Relaxed structures from a DFT study of gaseous SnMe3; name: trimethyltin

They can include metastable forms and fragments. An ion may have rearranged or come apart. Learned potentials proposed many of the starting structures.

The neutral form of SnMe3 (3 C, 9 H and 1 Sn atoms, doublet), relaxed in ωB97X-D3(BJ):
13
pbc="F F F"
Sn 0.107 -0.527 -0.623
C 1.561 -0.849 0.93
H 2.583 -0.702 0.551
H 1.382 -0.127 1.744
H 1.481 -1.866 1.341
C -1.845 -0.745 0.255
H -1.948 -0.024 1.082
H -1.986 -1.76 0.655
H -2.635 -0.545 -0.484
C 0.301 1.512 -1.283
H -0.451 1.753 -2.048
H 0.151 2.183 -0.421
H 1.301 1.698 -1.7

The cation of SnMe3 (3 C, 9 H and 1 Sn atoms, charge +1, singlet), relaxed in ωB97X-D3(BJ):
13
pbc="F F F"
Sn -0.002 0.002 0.001
C 1.47 -0.468 1.417
H 2.415 -0.689 0.897
H 1.635 0.411 2.06
H 1.17 -1.326 2.033
C -1.83 -1.025 0.01
H -2.313 -0.887 0.99
H -1.636 -2.101 -0.122
H -2.493 -0.664 -0.787
C 0.358 1.495 -1.426
H -0.487 2.201 -1.438
H 1.294 2.028 -1.215
H 0.418 1.023 -2.42

The anion of SnMe3 (3 C, 9 H and 1 Sn atoms, charge -1, singlet), relaxed in ωB97X-D3(BJ):
13
pbc="F F F"
Sn 0.182 -0.755 -0.995
C 1.467 -0.827 0.825
H 2.521 -0.608 0.578
H 1.121 -0.08 1.564
H 1.432 -1.825 1.298
C -1.713 -0.742 0.178
H -1.647 -0.004 0.999
H -1.917 -1.735 0.619
H -2.575 -0.474 -0.46
C 0.271 1.468 -1.135
H -0.487 1.854 -1.84
H 0.083 1.919 -0.143
H 1.262 1.806 -1.487
